Relaxed structures from a DFT study of perovskite SrTiO3 with 1 Zr for Ti in 4 formula units; (110) film clamped to the lattice of SrRuO3

They can include metastable forms, forms that only their symmetry keeps from distorting, and reference structures, such as a clean host or a free molecule. Many lattices were held, and may come from another functional. Learned potentials proposed many of the starting structures, and made any amorphous part.

A crystal, started in the perovskite structure (12 O, 4 Sr, 3 Ti and 1 Zr atoms), relaxed in PBEsol while clamped as a (110) film:
20
Lattice="3.9776 3.9809 0.0065 3.9001 -3.9001 0 0 0 -7.8002" pbc="T T T"
O 2.185 2.141 -7.786
O 4.001 -2.246 -6.011
O 2.308 0.076 -5.973
Ti 5.888 -1.897 -5.907
Zr 1.952 -1.938 -5.845
O 5.619 -0.008 -5.666
O 3.911 2.299 -5.631
Sr 3.884 0.1 -3.855
O 1.84 1.805 -3.852
Sr 3.863 -3.84 -3.842
O 2.206 -1.822 -3.813
O 5.938 0.037 -2.081
O 3.986 1.994 -2.101
Ti 5.828 -1.855 -1.997
Ti 1.896 -1.886 -1.948
O 1.965 0.001 -1.778
O 3.953 -1.921 -1.749
Sr 3.956 0.053 -0.073
Sr 7.858 0.073 -0.08
O 5.769 1.835 -0.054

A crystal, started in the perovskite structure (12 O, 4 Sr, 3 Ti and 1 Zr atoms), relaxed in r2SCAN+rVV10 while clamped as a (110) film:
20
Lattice="3.9785 3.9835 0.0073 3.9096 -3.9096 0 0 0 -7.8193" pbc="T T T"
O 2.165 2.12 -7.807
O 4.007 -2.249 -6.008
O 2.304 0.078 -5.968
Zr 1.958 -1.945 -5.858
Ti 5.901 -1.908 -5.913
O 5.619 -0.013 -5.71
O 3.91 2.306 -5.671
Sr 3.901 0.083 -3.857
O 1.855 1.838 -3.862
Sr 3.885 -3.857 -3.846
O 2.178 -1.844 -3.823
O 5.953 0.034 -2.063
O 3.988 1.986 -2.089
Ti 1.908 -1.899 -1.952
Ti 5.848 -1.868 -1.995
O 3.959 -1.919 -1.777
O 1.96 0.001 -1.809
Sr 3.961 0.047 -0.069
Sr 7.873 0.064 -0.074
O 5.789 1.865 -0.055

A crystal, started in the perovskite structure (12 O, 4 Sr, 3 Ti and 1 Zr atoms), relaxed in LDA while clamped as a (110) film:
20
Lattice="3.9238 3.9576 0.0157 3.8642 -3.8642 0 0 0 -7.7285" pbc="T T T"
O 2.189 2.089 -7.719
O 3.958 -2.242 -5.995
O 2.301 0.083 -5.875
Zr 1.935 -1.924 -5.79
Ti 5.828 -1.878 -5.826
O 5.518 0.003 -5.665
O 3.854 2.314 -5.542
Sr 3.848 -3.804 -3.788
O 5.638 -2.017 -3.823
O 2.219 -1.839 -3.781
Sr 3.854 0.095 -3.806
O 3.928 1.988 -2.117
Ti 5.785 -1.846 -1.953
O 5.874 0.06 -2.014
Ti 1.895 -1.889 -1.932
O 1.938 0.015 -1.81
O 3.903 -1.894 -1.7
Sr 3.911 0.05 -0.059
Sr 3.911 3.93 -0.074
O 5.641 1.893 -0.047
